Relaxed structures from a DFT study of a free-standing (01-12) film of 8 cation layers cut from α (corundum, R-3c) Al2O3; indexed on a 4.8 × 4.8 × 13.0 Å cell, in-plane lattice relaxed, with areas as cut, bare

They can include metastable forms, forms that only their symmetry keeps from distorting, and reference structures, such as a clean host or a free molecule. Many lattices were held, and may come from another functional. Learned potentials proposed many of the starting structures, and made any amorphous part.

A film (16 Al and 24 O atoms), relaxed in r2SCAN+rVV10 with the lattice free:
40
Lattice="4.7535 0 0 0 5.0905 0 0 0 26.5" pbc="T T F"
O 3.995 0.366 7.008
O 3.146 2.911 7.008
Al 4.626 2.027 7.415
Al 2.515 4.572 7.415
O 1.451 0.946 7.928
O 0.936 3.491 7.928
Al 2.368 2.379 8.696
Al 0.019 4.924 8.696
O 4.027 1.644 9.147
O 3.114 4.189 9.147
O 1.651 2.458 10.419
O 0.737 5.003 10.419
Al 0.01 1.694 10.812
Al 2.378 4.239 10.812
O 3.306 0.581 11.528
O 3.835 3.126 11.528
Al 2.388 2.018 12.22
Al 0 4.564 12.22
O 0.738 1.25 12.57
O 1.649 3.796 12.57
O 3.115 2.108 13.93
O 4.026 4.653 13.93
Al 0.011 1.34 14.28
Al 2.376 3.885 14.28
O 1.458 0.232 14.972
O 0.929 2.777 14.972
Al 2.386 1.664 15.688
Al 0.001 4.209 15.688
O 4.027 0.9 16.081
O 3.113 3.445 16.081
O 1.65 1.714 17.353
O 0.737 4.26 17.353
Al 4.745 0.979 17.804
Al 2.396 3.525 17.804
O 3.828 2.412 18.572
O 3.313 4.957 18.572
Al 2.249 1.331 19.085
Al 0.138 3.876 19.085
O 0.769 0.447 19.492
O 1.618 2.992 19.492
